Relaxed crystal structures

CaAl12Si4O27 (P-3), relaxed in r2SCAN:
{"group": "P-3", "cell": {"a": 7.231, "c": 8.61}, "sites": [["Ca", "1a", 0, 0, 0], ["Al", "6g", 0.05, 0.2568, 0.3535], ["Al", "6g", 0.0859, 0.4531, 0.8652], ["Si", "2d", "1/3", "2/3", 0.1413], ["Si", "2d", "1/3", "2/3", 0.5536], ["O", "1b", 0, 0, 0.5], ["O", "2d", "1/3", "2/3", 0.7507], ["O", "6g", 0.0449, 0.2252, 0.7587], ["O", "6g", 0.1039, 0.4918, 0.2383], ["O", "6g", 0.1551, 0.6984, 0.0008], ["O", "6g", 0.1648, 0.744, 0.5079]]}

Si3O5(O2) (P1), relaxed in r2SCAN:
{"group": "P1", "cell": {"a": 5.134, "b": 5.967, "c": 5.317, "alpha": 92.08, "beta": 88.48, "gamma": 125.33}, "sites": [["Si", "1a", 0.4691, 0, 0.6667], ["Si", "1a", 0.0137, 0.4747, 0.3267], ["Si", "1a", 0.4948, 0.4321, -0.011], ["O", "1a", 0.3359, 0.1504, 0.8244], ["O", "1a", 0.5787, 0.6587, 0.7725], ["O", "1a", 0.7767, 0.22, 0.5043], ["O", "1a", 0.8175, 0.5035, 0.1137], ["O", "1a", 0.2563, 0.4145, 0.1994], ["O", "1a", 0.2004, 0.7579, 0.4893], ["O", "1a", 0.5705, 0.8799, 0.8933]]}

NaSi3BO8 (P-1), relaxed in r2SCAN:
{"group": "P-1", "cell": {"a": 7.441, "b": 7.192, "c": 6.818, "alpha": 107.03, "beta": 100.67, "gamma": 115.39}, "sites": [["Na", "2i", 0.2478, 0.2631, 0.132], ["B", "2i", 0.8522, 0.173, 0.2216], ["Si", "2i", 0.1964, 0.816, 0.2097], ["Si", "2i", 0.6009, 0.8028, 0.3192], ["Si", "2i", 0.8191, 0.5469, 0.3542], ["O", "2i", 0.872, 0.143, 0.0035], ["O", "2i", 0.6101, 0.571, 0.2749], ["O", "2i", 0.7494, 0.9425, 0.2119], ["O", "2i", 0.9819, 0.6505, 0.235], ["O", "2i", 0.73, 0.2797, 0.2722], ["O", "2i", 0.3492, 0.7084, 0.2035], ["O", "2i", 0.0735, 0.3105, 0.3826], ["O", "2i", 0.3255, 0.0617, 0.4182]]}

BaSi2B2O8 (Pnma), relaxed in r2SCAN:
{"group": "Pnma", "cell": {"a": 8.164, "b": 8.205, "c": 9.065}, "sites": [["Ba", "4c", 0.3883, 0.25, 0.0825], ["B", "8d", 0.2722, 0.4132, 0.4107], ["Si", "8d", 0.0738, 0.9333, 0.1892], ["O", "8d", 0.2196, 0.9515, 0.0693], ["O", "8d", 0.1473, 0.9697, 0.3525], ["O", "8d", 0.4306, 0.0648, 0.3384], ["O", "4c", 0.5027, 0.25, 0.6888], ["O", "4c", 0.2113, 0.25, 0.3785]]}

Li2SiO3 (Cmc21), relaxed in PBEsol:
{"group": "Cmc2_1", "cell": {"a": 9.376, "b": 5.379, "c": 4.667}, "sites": [["Li", "8b", 0.1739, 0.3438, 0.9958], ["Si", "4a", 0, 0.1721, 0.4916], ["O", "8b", 0.1457, 0.3102, 0.4086], ["O", "4a", 0, 0.1169, 0.8481]]}

Li3SiBO5 (Pna21), relaxed in r2SCAN:
{"group": "Pna2_1", "cell": {"a": 4.856, "b": 15.574, "c": 4.515}, "sites": [["Li", "4a", 0.1708, 0.0006, 0.98], ["Li", "4a", 0.2142, 0.3961, 0.981], ["Li", "4a", 0.1467, 0.7939, 0.9864], ["B", "4a", 0.2036, 0.2059, -0.007], ["Si", "4a", 0.1575, 0.6049, -0.0147], ["O", "4a", 0.2068, 0.0148, 0.4045], ["O", "4a", 0.2058, 0.1903, 0.3166], ["O", "4a", 0.1647, 0.3923, 0.4171], ["O", "4a", 0.2196, 0.6241, 0.3433], ["O", "4a", 0.0936, 0.774, 0.4072]]}

Li5Si2BO8 (Pc), relaxed in r2SCAN:
{"group": "Pc", "cell": {"a": 4.639, "b": 12.501, "c": 4.93, "beta": 89.49}, "sites": [["B", "2a", 0.993, 0.0545, 0.7036], ["Si", "2a", 0.4851, 0.1779, 0.8398], ["Si", "2a", 1.0271, 0.4351, 0.1834], ["Li", "2a", 0.4894, 0.0544, 0.3551], ["Li", "2a", 0.993, 0.1787, 0.2103], ["Li", "2a", 0.9906, 0.3033, 0.667], ["Li", "2a", 0.4964, 0.3084, 0.3282], ["Li", "2a", 0.498, 0.4305, 0.8248], ["O", "2a", 0.3104, 0.0737, 0.7033], ["O", "2a", 0.9094, 0.0294, 0.4085], ["O", "2a", 0.4171, 0.1738, 0.1572], ["O", "2a", 0.8373, 0.1553, 0.7769], ["O", "2a", 0.403, 0.2888, 0.7008], ["O", "2a", 0.9021, 0.3246, 0.2945], ["O", "2a", 0.368, 0.4395, 0.1822], ["O", "2a", 0.9099, 0.4586, 0.8667]]}

Li2SiO3 (C2221), relaxed in PBEsol:
{"group": "C222_1", "cell": {"a": 4.526, "b": 12.237, "c": 4.222}, "sites": [["Si", "4b", 0, 0.0843, 0.25], ["Li", "4b", 0, 0.4102, 0.25], ["Li", "4b", 0, 0.7511, 0.25], ["O", "4a", 0.1881, 0, 0], ["O", "8c", 0.2298, 0.1533, 0.4577]]}

Li2SiO3 (Aem2), relaxed in PBEsol:
{"group": "Aem2", "cell": {"a": 5.411, "b": 9.614, "c": 4.659}, "sites": [["Li", "8d", 0.3332, 0.0851, 0.996], ["Si", "4c", 0.1738, 0.25, 0.4938], ["O", "8d", 0.3134, 0.1089, 0.4115], ["O", "4c", 0.1142, 0.25, 0.8504]]}

Li2SiO3 (C2221), relaxed in r2SCAN:
{"group": "C222_1", "cell": {"a": 4.515, "b": 12.218, "c": 4.215}, "sites": [["Si", "4b", 0, 0.0842, 0.25], ["Li", "4b", 0, 0.41, 0.25], ["Li", "4b", 0, 0.7509, 0.25], ["O", "4a", 0.186, 0, 0], ["O", "8c", 0.2292, 0.153, 0.4568]]}
